Relaxed surfaces of GaNi2O4 (Fd-3m)

Miller indices refer to the conventional cell with roughly a = 8.2 Å. A slab's termination, or an adsorbate's site, needn't be the most stable one. Unless it was free, the lattice is the bulk crystal's, which may come from another functional.

A (100) slab (12 Ga, 24 Ni and 48 O atoms, net moment 36 μB), relaxed in r2SCAN with the first 30 atoms held:
84
Lattice="5.7918 0 0 0 11.5836 0 0 0 26.2663" pbc="T T F"
Ga 2.896 1.448 11.085
Ga 2.896 7.24 11.085
O 0 2.976 12.052
Ni 1.448 4.344 12.109
Ni 4.344 4.344 12.109
O 0 5.711 12.052
O 0 8.768 12.052
Ni 1.448 10.136 12.109
Ni 4.344 10.136 12.109
O 0 11.503 12.052
O 2.896 2.976 12.166
O 2.896 5.711 12.166
O 2.896 8.768 12.166
O 2.896 11.503 12.166
Ga 0 1.448 13.133
Ga 0 7.24 13.133
O 1.528 4.344 14.1
O 4.263 4.344 14.1
O 1.528 10.136 14.1
O 4.263 10.136 14.1
Ni 2.896 0 14.157
O 1.528 1.448 14.214
O 4.263 1.448 14.214
Ni 2.896 2.896 14.157
Ni 2.896 5.792 14.157
O 1.528 7.24 14.214
O 4.263 7.24 14.214
Ni 2.896 8.688 14.157
Ga 0 4.344 15.181
Ga 0 10.136 15.181
O 0 0.294 7.701
O 0 8.391 7.698
O 2.896 0.207 7.805
O 2.896 8.478 7.805
Ni 1.485 1.508 8.042
Ni 4.307 1.508 8.042
O 2.896 2.772 7.979
O 2.896 5.914 7.981
Ni 1.484 7.177 8.042
Ni 4.308 7.177 8.042
Ga 0 10.134 8.128
O 0 2.701 8.231
O 0 5.985 8.23
Ga 2.896 10.135 8.682
Ga 2.896 4.342 8.969
O 1.294 10.135 9.625
O 4.498 10.135 9.625
O 1.379 1.474 10.044
O 4.413 1.474 10.044
O 1.379 7.212 10.044
O 4.413 7.212 10.044
Ni 0 0.117 10.126
Ni 0 2.9 10.063
O 1.36 4.341 10.088
O 4.432 4.341 10.088
Ni 0 5.786 10.063
Ni 0 8.568 10.128
O 0 0.123 16.141
O 0 2.766 16.136
O 2.896 0.125 16.193
Ni 1.435 1.45 16.162
Ni 4.357 1.45 16.162
O 2.896 2.791 16.178
Ni 1.34 7.241 16.167
Ni 4.452 7.241 16.167
O 0 5.808 16.287
O 0 8.672 16.288
O 2.896 5.902 16.636
O 2.896 8.586 16.638
Ga 2.896 4.167 17.443
Ga 2.896 10.322 17.448
O 1.236 1.45 18.009
O 4.556 1.45 18.009
Ni 0 0.053 18.144
Ni 0 2.848 18.144
Ga 2.896 7.245 18.108
Ni 0 5.668 18.295
Ni 0 8.816 18.295
O 1.279 4.194 18.37
O 4.513 4.194 18.37
O 1.278 10.29 18.374
O 4.513 10.29 18.374
O 1.183 7.242 18.54
O 4.609 7.242 18.54

A (100) slab (6 Ga, 12 Ni and 24 O atoms, net moment 18 μB), relaxed in r2SCAN with the first 14 atoms held:
42
Lattice="5.7918 0 0 0 5.7918 0 0 0 25.2993" pbc="T T F"
Ga 4.344 2.896 11.085
O 0.08 0 12.052
O 2.815 0 12.052
Ni 1.448 1.448 12.109
Ni 1.448 4.344 12.109
O 0.08 2.896 12.166
O 2.815 2.896 12.166
Ga 4.344 0 13.133
O 1.448 1.528 14.1
O 1.448 4.263 14.1
O 4.344 1.528 14.214
Ni 0 2.896 14.157
Ni 2.896 2.896 14.157
O 4.344 4.263 14.214
O 3.152 0 7.701
O 5.536 0 7.701
O 3.022 2.896 7.749
O 5.666 2.896 7.749
Ni 4.344 1.521 7.92
Ni 4.344 4.27 7.92
Ga 1.448 0 8.164
Ga 1.448 2.896 8.728
O 1.448 1.299 9.678
O 1.448 4.493 9.678
O 4.344 1.431 9.957
O 4.344 4.361 9.957
Ni 3.02 0 10.113
Ni 5.668 0 10.113
Ga 1.448 0 15.096
O 3.009 0 16.094
O 5.679 0 16.094
Ni 4.344 1.437 16.155
O 2.994 2.896 16.197
O 5.694 2.896 16.197
Ni 4.344 4.355 16.155
Ga 1.448 2.896 17.29
O 4.344 1.203 17.998
O 4.344 4.589 17.998
Ni 0.009 0 18.072
Ni 2.886 0 18.072
O 1.448 1.248 18.202
O 1.448 4.544 18.202

A (311) slab (10 Ga, 20 Ni and 40 O atoms, net moment 32 μB), relaxed in r2SCAN with the first 23 atoms held:
70
Lattice="5.7918 0 0 -2.8959 9.6046 0 0 0 25.7622" pbc="T T F"
O 4.344 3.832 10.763
O 0.08 8.707 10.797
O 2.815 8.707 10.797
Ni 4.344 0.437 11.363
O -0.08 1.771 11.929
O 2.976 1.771 11.929
O 1.448 6.646 11.964
O -1.448 6.597 12.066
Ga 1.448 4.802 12.289
Ni 4.344 3.056 12.598
Ni 0 7.858 12.598
Ni 2.896 7.858 12.598
Ga 1.448 1.31 12.907
O 1.448 9.12 13.13
O -1.448 9.071 13.233
O -0.08 4.341 13.267
O 2.976 4.341 13.267
Ni -1.448 5.675 13.833
O 4.344 2.28 14.433
O -0.08 7.009 14.399
O 2.976 7.009 14.399
O 1.448 2.231 14.536
Ga 4.344 0.437 14.759
O 0.008 1.041 6.964
O 2.888 1.041 6.964
O -1.448 5.909 7.097
O 1.448 5.91 7.31
Ni 1.448 1.897 7.565
Ga 4.344 4.192 7.685
Ni -0.015 7.02 7.74
Ni 2.911 7.02 7.74
Ga 4.344 0.509 7.894
O 0.128 3.502 8.23
O 2.768 3.502 8.23
O -1.448 8.154 8.2
O 1.448 8.208 8.192
Ni 1.448 4.838 8.875
O 1.448 1.371 9.473
O 0.077 6.117 9.515
O 2.819 6.117 9.515
O 4.344 1.343 9.619
Ga -1.448 9.136 9.799
Ni 0.008 2.604 10.089
Ni 2.888 2.604 10.089
Ni 1.448 7.427 10.128
Ga -1.448 5.665 10.493
O 1.448 3.897 10.593
Ni 0.001 3.508 15.095
Ni 2.895 3.508 15.095
Ni -1.448 8.288 15.093
Ga 1.448 6.539 15.339
O 4.344 4.761 15.645
O 1.448 4.724 15.732
O -2.832 9.588 15.711
O -0.064 9.588 15.711
Ni 1.448 1.289 16.296
O 0.095 2.611 16.958
O 2.801 2.611 16.958
O 1.448 7.526 17.007
O -1.448 7.499 17.06
Ga -1.448 5.614 17.33
Ga 4.344 1.888 17.532
Ni -0.005 8.754 17.514
Ni 2.901 8.754 17.514
Ni 1.448 3.961 17.59
O 1.448 0.299 17.899
O 4.344 0.225 18.207
O 0.047 5.18 18.317
O 2.849 5.18 18.317
Ni 1.448 6.375 18.487

A (310) slab (16 Ga, 32 Ni and 64 O atoms, net moment 48 μB), relaxed in r2SCAN:
112
Lattice="8.1908 0 0 0 12.9509 0 0 0 24.4126" pbc="T T F"
O 2.143 5.285 6.904
O 2.009 12.004 6.952
Ni 3.986 5.422 7.31
O 0.221 1.036 7.547
O 4.068 7.234 7.6
Ni 2.001 0.704 7.729
Ni 2.061 7.185 7.695
O 3.928 0.739 7.926
Ga 1.296 4.045 7.887
O 0.102 7.346 7.929
Ga 2.722 10.756 7.955
O 2.237 2.526 8.293
O 5.969 2.59 8.335
O 1.894 9.144 8.253
O 6.293 9.213 8.345
Ni 4.134 2.507 8.426
Ni 8.165 9.11 8.44
Ga 7.194 1.273 8.865
O 4.131 4.39 8.881
O 8.118 4.534 8.913
Ga 5.199 7.82 8.947
O 8.052 10.924 8.905
Ni 6.154 4.418 8.992
O 4.248 11.042 8.952
Ni 6.187 10.967 8.983
O 6.258 6.386 9.524
O 6.102 12.797 9.511
O 2.094 0.003 9.621
Ni 4.086 0.021 9.624
Ni 0.005 6.525 9.587
O 1.971 6.511 9.585
Ni 2.029 1.911 10.301
O 4.021 1.877 10.321
Ga 3.06 5.166 10.307
O 0.071 8.414 10.305
Ni 2.056 8.429 10.252
Ga 0.938 11.628 10.284
O 0.003 1.919 10.405
O 4.081 8.419 10.365
O 1.983 3.813 10.909
Ni 8.177 3.864 10.895
O 6.176 3.954 10.918
O 2.099 10.32 10.886
Ni 4.102 10.355 10.889
O 6.094 10.441 10.914
O 8.139 5.822 11.38
O 4.162 12.303 11.401
Ni 6.135 5.828 11.529
Ga 5.144 2.594 11.637
O 4.164 5.855 11.591
Ga 7.14 9.083 11.623
Ni 6.148 12.301 11.559
O 8.103 12.332 11.63
O 6.27 1.229 12.226
Ni 8.184 1.293 12.221
O 1.911 1.352 12.228
O 6.006 7.714 12.184
O 2.174 7.837 12.186
Ni 4.088 7.773 12.191
O 0.069 3.211 12.821
Ga 1.049 6.471 12.776
O 4.007 9.684 12.782
Ga 3.044 12.934 12.79
Ni 2.039 3.237 12.884
Ni 2.052 9.715 12.853
O 4.043 3.244 13.032
O 0.066 9.714 13.012
O 2.08 5.112 13.495
Ni 4.082 5.201 13.517
O 6.078 5.253 13.503
O 1.998 11.576 13.498
Ni 0.007 11.661 13.524
O 6.194 11.696 13.527
O 8.177 0.647 14.048
O 4.098 7.147 14.008
O 4.167 0.652 14.107
Ga 7.156 3.899 14.105
Ni 6.125 7.155 14.112
O 8.117 7.189 14.091
Ga 5.033 10.388 14.129
Ni 6.151 0.637 14.161
Ni 4.101 2.54 14.826
O 6.066 2.554 14.828
Ni 8.181 9.045 14.789
O 6.19 9.063 14.792
O 2.163 2.679 14.889
O 2.006 9.22 14.901
Ni 2.058 4.647 15.421
Ni 2.091 11.049 15.429
Ga 1.103 1.245 15.465
O 4.022 4.531 15.499
O 0.035 4.675 15.531
Ga 3.098 7.793 15.547
O 0.152 10.974 15.461
O 3.956 11.092 15.508
Ni 0.038 6.559 15.987
Ni 4.07 12.906 15.973
O 1.874 6.475 16.078
O 6.332 6.539 16.119
O 2.198 12.804 16.068
O 5.989 12.872 16.159
O 4.198 1.72 16.484
Ga 5.392 5.021 16.525
O 8.023 8.326 16.486
Ga 6.817 11.261 16.458
Ni 6.156 1.881 16.717
Ni 6.096 8.361 16.684
O 8.164 1.831 16.812
O 4.316 8.03 16.865
Ni 8.082 3.643 17.103
O 6.238 3.781 17.509
O 6.104 10.013 17.461

A (210) slab (12 Ga, 24 Ni and 48 O atoms, net moment 36.1 μB), relaxed in r2SCAN with the first 34 atoms held:
84
Lattice="8.1908 0 0 -4.0954 9.1576 0 0 0 25.0709" pbc="T T F"
O -0.057 5.469 10.602
O 6.2 0.839 10.704
Ni 0 0.916 10.678
O 1.991 0.992 10.653
Ni -2.048 5.495 10.678
O 4.152 5.52 10.755
Ga -1.024 8.7 11.136
O 0.057 2.722 11.518
Ni 2.048 2.747 11.594
O -2.105 7.25 11.62
Ni 4.095 7.326 11.594
O 2.105 7.402 11.569
O 4.039 2.773 11.671
Ga 1.024 5.952 12.052
O 4.039 9.132 12.434
Ni 6.143 0 12.51
O 2.105 4.503 12.535
Ni 4.095 4.579 12.51
O 6.086 4.655 12.485
O 4.152 0.025 12.586
Ga -1.024 3.205 12.968
O 4.152 6.385 13.349
Ni 4.095 1.832 13.426
O 2.105 1.908 13.4
Ni -2.048 6.41 13.426
O 6.086 1.755 13.451
O -0.057 6.436 13.502
Ga 1.024 0.458 13.884
O 4.039 3.638 14.265
Ni 2.048 3.663 14.342
Ni 0 8.242 14.342
O 1.991 8.318 14.316
O 0.057 3.688 14.418
O -1.991 8.166 14.367
O 6.065 2.916 6.87
Ni 4.225 2.988 7.299
O 2.203 0.135 7.742
Ga 6.855 1.57 7.774
O 4.141 4.738 7.841
O 1.936 9.149 7.841
Ni -2.04 4.601 7.939
Ni 4.128 0.064 7.971
O -0.072 4.67 8.185
O -1.861 6.4 8.742
Ga -2.715 8 8.665
Ni 2.058 1.815 8.834
O 0.075 1.897 8.838
O 4.067 1.853 8.794
O 1.885 6.478 8.833
Ni 0.055 6.369 8.884
Ga 3.023 5.099 9.28
O -0.009 8.162 9.623
O 1.972 3.603 9.732
O 6.221 3.708 9.742
Ni 2.062 8.224 9.667
Ni 0.015 3.694 9.767
O 4.085 8.254 9.764
Ga 5.145 2.298 10.297
Ga 3.117 6.897 14.788
O 4.096 0.901 15.152
Ni 6.111 0.931 15.251
O -0.087 1.031 15.275
Ni -0.011 5.475 15.288
O 1.997 5.483 15.272
O -2.036 5.646 15.373
Ga 5.027 4.184 15.81
Ni -0.009 2.742 16.148
O 1.907 2.783 16.2
O 6.264 2.757 16.173
O -0.174 7.318 16.17
Ni -2.118 7.39 16.178
O 4.209 7.451 16.227
Ga 3.058 1.313 16.72
O 0.181 4.429 16.901
Ni 0.004 0.008 16.979
O -2.235 9.048 17.048
Ni 2.062 4.526 17.056
O 2.21 9.051 17.082
O 3.869 4.376 17.169
Ga 1.295 7.459 17.27
O -0.198 1.724 17.708
Ni 5.997 1.7 17.822
O 4.228 1.448 18.067
O 1.981 6.062 18.067
